Relaxed point defects in ZnBeSi2N4 (I-4)

Each is one defect in a periodic cell, named by the atoms that it adds and removes. Nearby atoms may have rearranged, and its site needn't be the most stable one. Unless it was free, the lattice is the bulk crystal's, which may come from another functional.

P in place of one Si atom (Be12N48PSi23Zn12, charge -1), loosely relaxed in r2SCAN:
96
Lattice="-6.3597 -6.3597 -4.1283 6.3597 -6.3597 -4.1283 4.2398 -4.2398 8.2566" pbc="T T T"
N 1.161 -11.556 -7.193
Be 0.037 -10.615 -6.177
N -3.254 -9.383 -5.204
N 0.979 -9.381 -5.228
P 0.294 -12.532 -4.372
Zn -2.11 -10.601 -4.125
Zn 2.086 -10.641 -4.145
Si 0.002 -8.47 -4.123
Si 4.226 -8.493 -4.127
Si -4.24 -8.449 -4.084
Zn -2.161 -6.365 -4.072
Zn 6.349 -6.365 -4.126
N 3.31 -13.695 -3.037
N -0.922 -9.457 -3.017
N 3.303 -9.473 -3.025
N -3.371 -7.453 -2.955
N 0.937 -7.493 -3.027
N 5.151 -7.517 -3.03
N -0.904 -5.216 -3.038
N 3.318 -5.223 -3.012
N 0.936 -11.744 -2.909
Si 4.223 -10.616 -2.063
Be 6.315 -8.582 -2.067
Be 2.124 -8.488 -2.059
Be -2.151 -8.448 -2.056
Si 0.009 -6.359 -2.067
Si 4.229 -6.388 -2.057
Be -2.105 -4.249 -2.062
Be 2.114 -12.707 -2.025
Si -0.007 -10.593 -2.031
Be 2.128 -4.23 -2.047
Si -4.39 -6.258 -1.896
N 3.096 -15.759 -1.099
N -1.15 -11.519 -1.081
N 3.093 -11.533 -1.088
N 1.143 -9.657 -1.085
N 5.353 -9.71 -1.099
N 7.239 -7.518 -1.14
N -1.124 -7.291 -1.1
N 3.092 -7.309 -1.097
N -3.024 -5.403 -1.1
N 1.148 -5.435 -1.103
N 5.363 -5.447 -1.108
N -1.136 -3.044 -1.102
Si 2.123 -14.836 0.015
Zn 0.01 -12.711 0.002
Zn 4.24 -12.722 0.013
Si 2.128 -10.586 0.009
Si 6.36 -10.6 0.003
Zn 0.002 -8.473 0.016
Zn 4.31 -8.433 0.02
Si -2.104 -6.351 -0.005
Si 2.127 -6.364 0.001
Zn -0.007 -4.25 -0.008
N 5.548 -7.245 1.009
N 3.039 -13.847 1.118
N 1.196 -11.563 1.114
N 5.434 -11.577 1.108
N -1.199 -9.616 1.111
N 3.068 -9.602 1.097
N 7.294 -9.63 1.11
N 1.2 -7.333 1.112
N -1.184 -5.387 1.116
N 3.059 -5.384 1.098
N 1.19 -3.131 1.087
Si 6.384 -8.423 2.016
Be 4.304 -6.332 2.017
Si 2.121 -12.704 2.081
Si 6.36 -12.719 2.065
Be 0.004 -10.592 2.077
Be 4.248 -10.58 2.065
Be 8.471 -10.598 2.073
Si -2.125 -8.47 2.067
Si 2.137 -8.474 2.066
Be 0.002 -6.353 2.071
Si 2.125 -4.246 2.058
N 3.253 -11.771 3.045
N 7.498 -11.793 3.027
N 0.993 -9.396 3.026
N 5.24 -9.368 2.996
N -0.98 -7.541 3.019
N 3.284 -7.538 3.01
N 7.512 -7.549 3.04
N 0.988 -5.166 3.03
N 3.261 -3.319 3.025
Zn 6.356 -10.581 4.111
Si -0.004 -8.48 4.123
Si 4.258 -8.467 4.117
Zn 2.131 -6.364 4.126
Si 4.231 -4.238 4.138
Zn 2.127 -2.144 4.134
N 0.927 -7.497 5.226
N 5.175 -7.494 5.238
N 3.311 -5.218 5.243
Si 4.246 -6.356 6.202
N 5.381 -5.429 7.162

P in place of one Si atom (Be23N92PSi45Zn23, charge +1), relaxed in r2SCAN:
184
Lattice="4.2398 8.4796 -8.2566 8.4796 -4.2398 8.2566 6.3597 -10.5995 -4.1283" pbc="T T T"
N 7.341 1.194 -9.358
N 11.556 -2.996 -9.286
N 9.643 -1.241 -9.29
Zn 8.465 -4.255 -8.269
P 10.598 -2.117 -8.255
Si 6.354 2.123 -8.254
Zn 12.738 -4.251 -8.245
Zn 8.461 0.016 -8.247
N 11.534 -5.382 -7.159
N 9.722 -3.076 -7.224
N 11.477 -1.162 -7.223
N 7.282 -1.136 -7.156
N 9.665 1.146 -7.163
N 7.279 3.105 -7.152
N 13.92 -3.102 -7.149
N 5.42 5.388 -7.136
Be 8.479 -6.359 -6.199
Be 12.728 -6.368 -6.187
Si 6.358 -4.236 -6.196
Si 10.627 -4.246 -6.199
Si 14.853 -4.246 -6.184
Be 12.754 -2.158 -6.185
Be 8.448 -2.08 -6.188
Si 6.349 0.006 -6.189
Si 10.569 0.009 -6.201
Be 8.47 2.128 -6.191
Si 6.353 4.239 -6.186
Be 4.201 6.327 -6.195
N 9.464 -5.142 -5.258
N 11.733 0.903 -5.259
N 7.501 -7.55 -5.232
N 11.738 -7.553 -5.231
N 13.706 -5.168 -5.226
N 7.509 -3.3 -5.25
N 11.747 -3.305 -5.244
N 5.216 -0.927 -5.232
N 9.453 -0.934 -5.244
N 13.692 -0.938 -5.246
N 7.498 0.927 -5.234
N 5.218 3.307 -5.229
N 9.455 3.313 -5.233
N 3.258 5.162 -5.227
N 7.496 5.168 -5.227
Si 8.481 -8.474 -4.132
Zn 6.36 -6.359 -4.129
Zn 10.597 -6.353 -4.14
Zn 14.845 -6.362 -4.12
Si 8.483 -4.225 -4.139
Si 12.726 -4.24 -4.125
Si 16.973 -4.246 -4.118
Zn 6.357 -2.118 -4.13
Zn 10.601 -2.116 -4.125
Zn 14.846 -2.119 -4.126
Si 4.234 -0.002 -4.126
Si 8.473 0.002 -4.126
Si 12.716 -0.009 -4.137
Zn 6.361 2.118 -4.121
Zn 10.601 2.116 -4.14
Si 4.24 4.228 -4.127
Si 8.483 4.238 -4.124
N 7.546 -9.452 -3.013
N 11.79 -9.459 -3.024
N 5.178 -7.507 -3.008
N 9.407 -7.493 -3.03
N 13.646 -7.5 -3.025
N 17.894 -7.507 -3.011
N 7.558 -5.21 -3.037
N 11.79 -5.216 -3.031
N 16.056 -5.226 -2.999
N 5.164 -3.255 -3.026
N 9.408 -3.254 -3.031
N 13.65 -3.26 -3.025
N 3.306 -0.981 -3.025
N 7.55 -0.979 -3.027
N 11.791 -0.982 -3.029
N 5.163 0.978 -3.024
N 9.409 0.978 -3.03
N 3.313 3.258 -3.022
N 7.556 3.258 -3.023
N 9.412 5.219 -3.023
Si 8.486 -10.571 -2.055
Be 10.605 -8.471 -2.068
Be 14.831 -8.487 -2.066
Be 6.398 -8.445 -2.069
Si 4.241 -6.355 -2.061
Si 12.717 -6.359 -2.067
Si 16.952 -6.389 -2.056
Si 8.485 -6.346 -2.072
Be 6.36 -4.232 -2.069
Be 10.599 -4.235 -2.066
Be 14.839 -4.24 -2.058
Si 4.233 -2.118 -2.061
Si 8.477 -2.118 -2.064
Si 12.718 -2.12 -2.063
Be 2.116 -0.002 -2.065
Be 6.354 -0.001 -2.061
Be 10.597 -0.003 -2.065
Be 14.835 0.002 -2.065
Si 4.239 2.115 -2.061
Si 8.482 2.118 -2.062
Si 12.717 2.115 -2.069
Be 10.604 4.235 -2.064
N 9.621 -9.665 -1.093
N 13.857 -9.676 -1.103
N 7.341 -7.278 -1.106
N 11.579 -7.285 -1.104
N 15.814 -7.292 -1.095
N 5.379 -5.424 -1.105
N 9.619 -5.428 -1.105
N 13.857 -5.433 -1.104
N 3.09 -3.042 -1.095
N 7.338 -3.045 -1.104
N 11.578 -3.046 -1.105
N 5.371 -1.192 -1.097
N 9.617 -1.192 -1.103
N 13.858 -1.191 -1.103
N 3.096 1.189 -1.098
N 7.34 1.192 -1.104
N 11.58 1.189 -1.102
N 9.624 3.045 -1.098
Si 10.61 -10.597 0.005
Si 14.837 -10.603 -0.001
Zn 8.488 -8.459 -0.01
Zn 12.721 -8.479 -0.003
Si 10.599 -6.357 -0.003
Si 14.827 -6.359 0.002
Si 6.357 -6.346 -0.004
Zn 4.234 -4.234 0.002
Zn 8.478 -4.235 0.001
Zn 12.711 -4.24 -0.001
Si 2.107 -2.117 0.008
Si 6.355 -2.12 0.001
Si 10.596 -2.121 -0.001
Zn 0.002 -0.004 -0.002
Zn 4.232 -0.005 0.01
Zn 8.473 -0.004 0.002
Zn 12.716 -0.005 0.003
Si 6.359 2.119 -0.001
Si 10.6 2.112 0
N 13.914 -11.579 1.107
N 11.533 -9.621 1.106
N 15.767 -9.616 1.101
N 9.669 -7.343 1.1
N 13.907 -7.337 1.105
N 7.282 -5.378 1.102
N 11.522 -5.382 1.103
N 5.426 -3.097 1.106
N 9.67 -3.099 1.104
N 13.907 -3.099 1.102
N 3.019 -1.135 1.131
N 7.283 -1.142 1.105
N 11.523 -1.142 1.104
N 9.672 1.138 1.106
Si 14.841 -12.721 2.063
Be 12.725 -10.601 2.07
Si 10.601 -8.482 2.061
Be 8.477 -6.359 2.056
Be 12.713 -6.359 2.066
Si 6.356 -4.236 2.064
Si 10.595 -4.241 2.063
Be 4.238 -2.119 2.071
Be 8.476 -2.123 2.064
Be 12.714 -2.123 2.065
Si 6.358 -0.002 2.063
Si 10.592 -0.009 2.064
N 13.704 -13.651 3.03
N 11.749 -11.799 3.037
N 13.704 -9.404 3.028
N 11.735 -7.556 3.024
N 9.453 -5.171 3.02
N 7.496 -3.314 3.026
N 11.736 -3.316 3.025
N 5.217 -0.926 3.027
N 9.458 -0.932 3.028
Si 12.719 -8.477 4.129
Zn 10.596 -6.358 4.122
Si 8.477 -4.242 4.126
Zn 6.362 -2.118 4.127
Zn 10.601 -2.125 4.129
N 11.794 -9.459 5.233
N 9.401 -7.504 5.22
N 7.55 -5.227 5.226
N 9.404 -3.263 5.231
N 9.613 -5.435 7.155

P in place of one Si atom (Be12N48PSi23Zn12, charge +1), loosely relaxed in HSE06:
96
Lattice="-6.3597 -6.3597 -4.1283 6.3597 -6.3597 -4.1283 4.2398 -4.2398 8.2566" pbc="T T T"
N 1.187 -11.569 -7.141
Be 0.032 -10.567 -6.196
N 0.955 -13.595 -5.166
N -3.264 -9.399 -5.223
N 0.979 -9.399 -5.232
Zn 2.131 -10.585 -4.141
Si 0 -8.466 -4.132
Si 4.242 -8.48 -4.132
Zn -2.126 -6.358 -4.12
N 0.87 -11.766 -3.096
N 3.319 -13.701 -3.027
N -0.93 -9.451 -3.035
N 3.314 -9.459 -3.025
N -3.338 -7.493 -3
N 0.929 -7.494 -3.028
N 5.171 -7.508 -3.013
N -0.921 -5.211 -3.033
N 3.337 -5.221 -3.004
Be 2.152 -12.758 -2.059
Si -0.03 -10.592 -2.073
Si 4.237 -10.609 -2.07
Be -2.125 -8.47 -2.059
Be 2.113 -8.483 -2.075
Be 6.323 -8.511 -2.072
Si 0.001 -6.352 -2.068
Si 4.233 -6.386 -2.056
Si -4.234 -6.328 -2.056
Be -2.109 -4.231 -2.069
Be 2.117 -4.236 -2.057
N 3.102 -15.766 -1.104
N -1.15 -11.535 -1.121
N 3.087 -11.539 -1.121
N 1.137 -9.697 -1.131
N 5.376 -9.68 -1.105
N -1.14 -7.283 -1.111
N 3.093 -7.289 -1.098
N -3.093 -5.428 -1.096
N 1.143 -5.43 -1.105
N -1.138 -3.042 -1.105
N 5.406 -5.485 -1.031
Si 2.132 -14.843 0.008
Zn 4.239 -12.722 0.001
Si 2.114 -10.611 -0.01
Si 6.359 -10.608 -0.004
Zn -4.225 -8.492 0.007
Zn 0.002 -8.486 -0.013
Zn 4.226 -8.495 -0.012
Si -2.11 -6.361 -0.001
Si 2.108 -6.361 0.001
P 6.361 -6.365 -0.002
Zn 0 -4.238 0
Zn 4.222 -4.226 0.011
Si 2.11 -2.111 0.008
Zn 0.001 0 -0.001
N 5.485 -7.315 1.034
N 3.051 -13.869 1.123
N 1.194 -11.582 1.101
N 5.432 -11.576 1.104
N -1.19 -9.626 1.098
N 3.04 -9.625 1.093
N 7.291 -9.626 1.093
N 1.189 -7.345 1.099
N -1.191 -5.384 1.105
N 3.037 -5.379 1.102
N 1.184 -3.085 1.12
Si 2.118 -12.715 2.07
Si 6.365 -12.712 2.062
Be 0.001 -10.6 2.063
Be 4.237 -10.599 2.055
Be 8.489 -10.607 2.063
Si -2.112 -8.486 2.063
Si 2.116 -8.483 2.059
Si 6.392 -8.486 2.056
Be -0.001 -6.365 2.063
Be 4.206 -6.329 2.068
Si 2.11 -4.238 2.067
N 3.258 -11.785 3.025
N 7.505 -11.788 3.025
N 0.978 -9.405 3.026
N 5.23 -9.382 3.002
N -0.979 -7.557 3.025
N 3.272 -7.551 3.003
N 7.513 -7.552 3.019
N 0.976 -5.17 3.021
N 3.261 -3.314 3.02
Zn 6.364 -10.588 4.126
Si 0.003 -8.476 4.128
Si 4.246 -8.471 4.12
Zn 2.122 -6.364 4.123
Zn 6.359 -6.36 4.127
Si 4.24 -4.241 4.126
N 0.927 -7.5 5.234
N 5.17 -7.5 5.23
N 3.317 -5.22 5.227
Si 4.243 -6.358 6.191
N 5.381 -5.431 7.153

P in place of one Si atom (Be12N48PSi23Zn12, atomic moments summing to 0.2 μB), loosely relaxed in HSE06:
96
Lattice="-6.3597 -6.3597 -4.1283 6.3597 -6.3597 -4.1283 4.2398 -4.2398 8.2566" pbc="T T T"
N 1.188 -11.566 -7.14
Be 0.031 -10.566 -6.196
N 0.954 -13.598 -5.165
N -3.267 -9.398 -5.223
N 0.98 -9.399 -5.232
Zn 2.13 -10.584 -4.139
Si -0.001 -8.47 -4.132
Si 4.242 -8.481 -4.131
Zn -6.358 -6.36 -4.124
Zn -2.125 -6.358 -4.119
N 0.872 -11.766 -3.097
N 3.319 -13.702 -3.027
N 3.312 -9.457 -3.027
N -0.934 -9.45 -3.035
N -3.339 -7.492 -3.002
N 0.927 -7.495 -3.03
N 5.17 -7.508 -3.013
N -0.92 -5.21 -3.033
N 3.336 -5.219 -3.005
Be 2.151 -12.759 -2.06
Si -0.03 -10.593 -2.075
Si 4.234 -10.607 -2.071
Be -2.127 -8.47 -2.059
Be 2.111 -8.485 -2.076
Be 6.321 -8.511 -2.071
Si 0.001 -6.352 -2.068
Si 4.234 -6.383 -2.054
Si -4.235 -6.329 -2.053
Be -2.11 -4.229 -2.07
Be 2.116 -4.236 -2.056
N 3.103 -15.768 -1.101
N -1.152 -11.536 -1.12
N 3.086 -11.542 -1.119
N 1.136 -9.697 -1.129
N 5.374 -9.681 -1.105
N -1.142 -7.283 -1.11
N 3.092 -7.292 -1.099
N -3.093 -5.425 -1.095
N 1.143 -5.429 -1.103
N -1.138 -3.042 -1.105
N 5.405 -5.481 -1.03
Si 2.133 -14.843 0.007
Zn 4.24 -12.723 0
Si -2.119 -10.599 -0.003
Si 2.113 -10.61 -0.012
Si 6.359 -10.603 -0.004
Zn -4.225 -8.492 0.007
Zn 0.002 -8.487 -0.014
Zn 4.224 -8.497 -0.012
Si -2.114 -6.36 -0.001
Si 2.112 -6.361 0
P 6.36 -6.364 -0.002
Zn -0.001 -4.237 0.002
Zn 4.219 -4.225 0.011
Si 2.11 -2.112 0.009
N 5.483 -7.316 1.032
N 3.052 -13.869 1.12
N 1.195 -11.583 1.1
N 5.435 -11.576 1.102
N -1.189 -9.627 1.098
N 3.04 -9.628 1.093
N 7.293 -9.626 1.094
N 1.189 -7.343 1.097
N -1.193 -5.385 1.104
N 3.036 -5.379 1.103
N 1.181 -3.084 1.118
Si 2.119 -12.717 2.071
Si 6.366 -12.713 2.063
Be 0.003 -10.6 2.063
Be 4.238 -10.599 2.054
Be 8.491 -10.607 2.063
Si -2.112 -8.487 2.063
Si 2.117 -8.483 2.056
Si 6.389 -8.486 2.054
Be -0.001 -6.365 2.062
Be 4.206 -6.33 2.066
Si 2.111 -4.235 2.068
N 3.26 -11.785 3.026
N 7.507 -11.787 3.026
N 0.979 -9.406 3.027
N 5.229 -9.385 3.004
N -0.977 -7.558 3.025
N 3.272 -7.551 3.004
N 7.515 -7.554 3.018
N 0.975 -5.17 3.023
N 3.262 -3.313 3.022
Zn 6.364 -10.588 4.127
Si 0.004 -8.476 4.129
Si 4.247 -8.471 4.119
Zn 2.125 -6.362 4.122
Zn 6.361 -6.361 4.124
N 0.929 -7.498 5.231
N 5.171 -7.499 5.228
N 3.32 -5.22 5.227
Si 4.245 -6.358 6.192
N 5.382 -5.429 7.155

P in place of one Si atom (Be12N48PSi23Zn12, charge -1), loosely relaxed in HSE06:
96
Lattice="-6.3597 -6.3597 -4.1283 6.3597 -6.3597 -4.1283 4.2398 -4.2398 8.2566" pbc="T T T"
N 1.162 -11.554 -7.19
Be 0.036 -10.617 -6.176
N -3.256 -9.385 -5.206
N 0.979 -9.38 -5.23
P 0.295 -12.543 -4.365
Zn -2.108 -10.602 -4.124
Zn 2.09 -10.636 -4.145
Si -4.237 -8.45 -4.084
Si 0.003 -8.469 -4.124
Si 4.232 -8.492 -4.128
Zn -2.159 -6.364 -4.076
Zn 6.35 -6.368 -4.126
N 3.309 -13.693 -3.038
N -0.916 -9.458 -3.02
N 3.307 -9.466 -3.025
N -3.365 -7.456 -2.96
N 0.936 -7.493 -3.027
N 5.15 -7.516 -3.025
N -0.902 -5.214 -3.039
N 3.322 -5.222 -3.008
N 0.929 -11.745 -2.915
Si 4.221 -10.614 -2.066
Be 6.317 -8.583 -2.066
Be 2.123 -8.488 -2.059
Be -2.149 -8.448 -2.058
Si 0.008 -6.357 -2.068
Si 4.23 -6.387 -2.053
Be -2.106 -4.25 -2.063
Be 2.109 -12.706 -2.03
Si -0.007 -10.591 -2.028
Be 2.127 -4.233 -2.047
Si -4.384 -6.263 -1.906
N 3.094 -15.757 -1.098
N -1.153 -11.516 -1.083
N 3.092 -11.533 -1.092
N 1.144 -9.657 -1.085
N 5.352 -9.711 -1.1
N 7.235 -7.508 -1.147
N -1.126 -7.288 -1.102
N 3.09 -7.305 -1.099
N 5.374 -5.456 -1.103
N -3.028 -5.404 -1.107
N 1.151 -5.441 -1.102
N -1.136 -3.044 -1.106
Si 2.122 -14.835 0.016
Zn 0.01 -12.709 0
Zn 4.239 -12.722 0.014
Si 2.128 -10.587 0.006
Si 6.364 -10.596 0.002
Zn 0.001 -8.473 0.015
Zn 4.307 -8.43 0.022
Si 2.131 -6.364 0.005
Si -2.107 -6.349 -0.008
Zn -0.007 -4.253 -0.009
N 5.536 -7.244 1.017
N 3.036 -13.849 1.121
N 1.2 -11.562 1.115
N 5.437 -11.573 1.106
N -1.201 -9.616 1.114
N 3.063 -9.605 1.099
N 7.291 -9.629 1.116
N 1.2 -7.332 1.113
N -1.189 -5.391 1.117
N 3.056 -5.38 1.104
N 1.192 -3.132 1.086
Si 6.378 -8.416 2.014
Be 4.301 -6.335 2.02
Si 2.121 -12.704 2.084
Si 6.361 -12.716 2.066
Be 0.005 -10.594 2.075
Be 4.249 -10.578 2.064
Be 8.472 -10.597 2.072
Si -2.129 -8.471 2.066
Si 2.138 -8.471 2.066
Be -0.001 -6.356 2.07
Si 2.121 -4.244 2.064
N 3.258 -11.771 3.042
N 7.503 -11.795 3.026
N 0.99 -9.393 3.021
N 5.242 -9.369 2.996
N 7.514 -7.55 3.039
N -0.982 -7.544 3.018
N 3.283 -7.542 3.017
N 0.984 -5.169 3.03
N 3.264 -3.319 3.024
Zn 6.362 -10.58 4.111
Si -0.004 -8.48 4.121
Si 4.261 -8.47 4.117
Zn 2.13 -6.364 4.128
Si 4.232 -4.236 4.14
Zn 2.123 -2.145 4.132
N 0.922 -7.5 5.228
N 5.176 -7.494 5.239
N 3.314 -5.218 5.245
Si 4.248 -6.356 6.203
N 5.385 -5.431 7.162

Al in place of one Si atom (AlBe12N48Si23Zn12, charge +1), loosely relaxed in r2SCAN:
96
Lattice="-6.3597 -6.3597 -4.1283 6.3597 -6.3597 -4.1283 4.2398 -4.2398 8.2566" pbc="T T T"
N 1.223 -11.591 -7.182
Be -0.017 -10.592 -6.243
N 1.044 -13.751 -5.399
N -3.251 -9.415 -5.268
N 0.978 -9.437 -5.224
Zn 2.183 -10.579 -4.22
Si -4.221 -8.497 -4.163
Zn 2.108 -14.816 -4.145
Si -0.006 -8.503 -4.122
Si 4.227 -8.483 -4.14
N -3.257 -7.523 -3.087
N 3.264 -5.229 -3.059
N 3.299 -13.706 -3.005
N -0.928 -9.503 -3.028
N 3.288 -9.479 -3.027
N 0.917 -7.513 -3.027
N 5.143 -7.513 -3.045
N -0.924 -5.22 -3.038
N 0.628 -12.084 -2.783
Si 4.238 -10.617 -2.072
Be -2.128 -8.488 -2.074
Be 2.081 -8.499 -2.085
Be 6.398 -8.503 -2.136
Si -4.208 -6.409 -2.137
Si -0.005 -6.363 -2.064
Si 4.211 -6.343 -2.117
Be -2.102 -4.234 -2.086
Be 2.112 -4.241 -2.08
Be 2.12 -12.807 -1.978
Si -0.108 -10.628 -1.983
N 5.316 -5.348 -1.267
N 3.107 -15.773 -1.081
N 3.088 -11.53 -1.117
N 1.119 -9.71 -1.129
N 5.385 -9.662 -1.104
N -1.145 -7.295 -1.105
N 3.113 -7.27 -1.094
N -3.12 -5.478 -1.099
N 1.142 -5.439 -1.113
N -1.157 -3.057 -1.106
N -1.203 -11.506 -0.987
Al 6.365 -6.364 -0.276
Zn 4.188 -8.517 -0.092
Si 2.15 -14.86 0.046
Zn 4.249 -12.711 -0.008
Si 2.114 -10.609 -0.005
Si 6.369 -10.584 0.012
Zn -0.007 -8.481 0.004
Si -2.125 -6.383 0.011
Si 2.122 -6.341 0.005
Zn -0.004 -4.252 -0.018
Zn 4.239 -4.258 -0.04
Zn 0.01 -0.016 0.002
Zn 0.001 -12.713 0.056
N 3.072 -13.844 1.097
N 1.207 -11.563 1.117
N 5.435 -11.571 1.104
N -1.2 -9.602 1.127
N 3.06 -9.599 1.084
N 7.278 -9.577 1.113
N 1.195 -7.333 1.091
N -1.195 -5.385 1.1
N 3.061 -5.371 1.109
N 1.207 -3.125 1.056
N 5.723 -6.983 1.347
Si 2.138 -12.719 2.058
Si 6.357 -12.721 2.054
Be 0.001 -10.59 2.069
Be 4.256 -10.594 2.053
Be 8.477 -10.598 2.094
Si -2.12 -8.474 2.091
Si 2.124 -8.459 2.056
Si 6.451 -8.443 2.145
Be 0.002 -6.354 2.067
Si 2.124 -4.227 2.059
Be 4.232 -6.261 2.151
N 3.289 -11.799 3.016
N 7.477 -11.796 3.027
N 0.997 -9.393 3.011
N 5.219 -9.355 2.987
N -0.97 -7.539 3.027
N 3.267 -7.527 3.011
N 0.981 -5.147 3.029
N 3.251 -3.299 3.033
N 7.552 -7.556 3.124
Zn 2.146 -10.596 4.089
Zn 6.321 -10.601 4.103
Si 0.014 -8.476 4.116
Si 4.235 -8.458 4.123
Zn 2.113 -6.346 4.132
Si 4.187 -4.202 4.189
N 0.932 -7.501 5.233
N 5.148 -7.493 5.238
N 3.274 -5.203 5.271
Si 4.225 -6.353 6.201
N 5.383 -5.437 7.145

Al in place of one Si atom (AlBe12N48Si23Zn12, charge +3, atomic moments summing to 1.5 μB), loosely relaxed in r2SCAN:
96
Lattice="-6.3597 -6.3597 -4.1283 6.3597 -6.3597 -4.1283 4.2398 -4.2398 8.2566" pbc="T T T"
Zn 0.01 -12.717 -8.218
N 1.209 -11.576 -7.105
Be -0.047 -10.581 -6.216
N -3.292 -9.379 -5.212
N 0.959 -9.418 -5.225
N 1.356 -13.182 -4.716
Zn 2.186 -10.531 -4.196
Si 4.229 -8.472 -4.158
Si -0.007 -8.456 -4.145
Si -4.27 -8.447 -4.11
Zn -2.112 -6.356 -4.124
N 1.401 -12.282 -3.632
N -0.979 -9.441 -3.061
N 3.257 -5.204 -3.082
N 3.427 -13.754 -3.026
N 3.302 -9.459 -3.035
N -3.347 -7.481 -2.96
N 0.921 -7.516 -3.025
N 5.159 -7.52 -3.017
N -0.916 -5.223 -3.024
Be 6.114 -8.763 -2.284
Be 2.269 -12.864 -2.077
Si 4.203 -10.631 -2.078
Be 2.125 -8.449 -2.092
Si 0.013 -6.355 -2.075
Si 4.172 -6.338 -2.126
Si -4.088 -6.209 -2.053
Be -2.036 -4.194 -2.072
Be 2.095 -4.221 -2.084
Be -2.186 -8.425 -2.031
Si -0.244 -10.306 -1.835
N 3.047 -11.562 -1.152
N 5.285 -5.355 -1.247
N 3.112 -15.774 -1.094
N -1.159 -11.515 -1.095
N 1.146 -9.681 -1.136
N 5.331 -9.692 -1.11
N -1.123 -7.307 -1.115
N 3.085 -7.279 -1.117
N 1.138 -5.425 -1.103
N -2.926 -5.344 -1.104
N -1.116 -3.028 -1.096
Zn 4.229 -12.725 -0.004
Si 2.106 -10.639 0.001
Si 6.335 -10.609 -0.003
Zn 4.191 -8.494 -0.004
Si -2.035 -6.363 0.017
Si 2.107 -6.358 -0.001
Al 6.003 -6.363 -0.003
Zn 0.002 -4.251 -0.021
Zn 4.174 -4.239 -0.033
Zn -0.001 -8.448 0.058
N 3.018 -13.838 1.081
N 1.168 -11.585 1.096
N 5.409 -11.581 1.101
N -1.165 -9.647 1.111
N 3.023 -9.64 1.088
N 7.241 -9.597 1.086
N 1.195 -7.344 1.112
N -1.164 -5.379 1.131
N 3.026 -5.373 1.112
N 1.158 -3.065 1.149
N 5.294 -7.372 1.24
Si 2.095 -12.717 2.063
Si 6.351 -12.715 2.052
Be 0.009 -10.615 2.078
Be 4.219 -10.6 2.066
Be 8.479 -10.606 2.084
Si -2.058 -8.517 2.105
Si 2.108 -8.498 2.076
Si 6.311 -8.488 2.086
Be 0.016 -6.36 2.095
Be 4.143 -6.399 2.1
Si 2.1 -4.243 2.083
N 3.24 -11.793 3.024
N 7.485 -11.787 3.016
N 0.973 -9.427 3.041
N 5.19 -9.429 3.035
N 7.507 -7.542 2.968
N 0.969 -5.162 3.038
N 3.254 -3.308 3.037
N -0.959 -7.558 3.057
N 3.218 -7.561 3.052
Zn 6.329 -10.609 4.109
Si 0.023 -8.478 4.148
Si 4.23 -8.478 4.129
Si 8.468 -8.473 4.11
Zn 2.103 -6.358 4.143
Zn 6.373 -6.374 4.109
Si 4.206 -4.24 4.178
Zn 2.178 -2.194 4.226
N 5.162 -7.48 5.215
N 3.293 -5.218 5.249
N 0.935 -7.5 5.255
Si 4.253 -6.345 6.196
N 5.374 -5.407 7.167

Al in place of one Si atom (AlBe12N48Si23Zn12, charge +2, atomic moments summing to 0.8 μB), loosely relaxed in r2SCAN:
96
Lattice="-6.3597 -6.3597 -4.1283 6.3597 -6.3597 -4.1283 4.2398 -4.2398 8.2566" pbc="T T T"
Zn 0.012 -12.709 -8.216
N 1.213 -11.573 -7.104
Be -0.044 -10.595 -6.202
N -3.296 -9.377 -5.207
N 0.967 -9.419 -5.226
N 1.339 -13.133 -4.72
Zn 2.201 -10.545 -4.181
Si 4.232 -8.472 -4.157
Si -0.002 -8.464 -4.148
Si -4.269 -8.44 -4.099
Zn -2.115 -6.361 -4.115
N 1.355 -12.2 -3.571
N -0.974 -9.445 -3.063
N 3.263 -5.209 -3.077
N 3.421 -13.745 -3.038
N 3.315 -9.451 -3.029
N -3.348 -7.476 -2.955
N 0.924 -7.521 -3.026
N 5.164 -7.517 -3.017
N -0.907 -5.227 -3.03
Be 6.116 -8.754 -2.274
Be 2.247 -12.846 -2.102
Si 4.205 -10.633 -2.078
Be 2.131 -8.456 -2.096
Si 0.012 -6.362 -2.078
Si 4.18 -6.339 -2.112
Be -2.034 -4.201 -2.072
Be 2.096 -4.222 -2.081
Be -2.184 -8.425 -2.03
Si -4.078 -6.194 -2.021
Si -0.221 -10.341 -1.867
N 5.281 -5.365 -1.223
N 3.113 -15.77 -1.098
N 3.055 -11.563 -1.144
N -1.161 -11.518 -1.101
N 1.146 -9.693 -1.138
N 5.334 -9.696 -1.109
N -1.115 -7.312 -1.113
N 3.078 -7.283 -1.119
N 1.136 -5.429 -1.105
N -2.903 -5.324 -1.124
N -1.111 -3.022 -1.099
Zn 4.229 -12.729 -0.002
Si 2.108 -10.646 0.002
Si 6.335 -10.609 0
Zn 0.001 -8.456 0.046
Zn 4.186 -8.499 -0.006
Si 2.105 -6.361 -0.001
Al 6.031 -6.36 0.037
Si -2.044 -6.35 -0.001
Zn 0.001 -4.251 -0.021
Zn 4.173 -4.244 -0.032
Zn 8.515 -8.516 0.078
N 3.016 -13.845 1.084
N 1.166 -11.592 1.097
N 5.411 -11.584 1.103
N -1.165 -9.647 1.108
N 3.015 -9.646 1.09
N 7.245 -9.596 1.081
N 1.195 -7.349 1.11
N -1.163 -5.38 1.127
N 3.02 -5.375 1.114
N 1.154 -3.067 1.149
N 5.271 -7.398 1.231
Si 2.094 -12.722 2.065
Si 6.353 -12.72 2.055
Be 0.006 -10.615 2.079
Be 4.219 -10.605 2.067
Be 8.476 -10.599 2.077
Si -2.067 -8.508 2.091
Si 2.106 -8.504 2.076
Si 6.303 -8.488 2.077
Be 0.009 -6.362 2.091
Be 4.145 -6.418 2.092
Si 2.097 -4.242 2.083
N 3.239 -11.797 3.025
N 7.49 -11.786 3.013
N 0.971 -9.429 3.041
N 5.195 -9.437 3.037
N 7.504 -7.546 2.966
N 0.968 -5.163 3.037
N 3.246 -3.303 3.037
N -0.961 -7.561 3.052
N 3.216 -7.568 3.053
Zn 6.334 -10.612 4.112
Si 0.02 -8.479 4.148
Si 4.234 -8.484 4.127
Si 8.464 -8.473 4.105
Zn 2.106 -6.357 4.14
Zn 6.374 -6.379 4.103
Si 4.208 -4.234 4.169
N 0.935 -7.495 5.245
N 5.162 -7.48 5.214
N 3.298 -5.215 5.242
Si 4.255 -6.342 6.194
N 5.374 -5.407 7.17
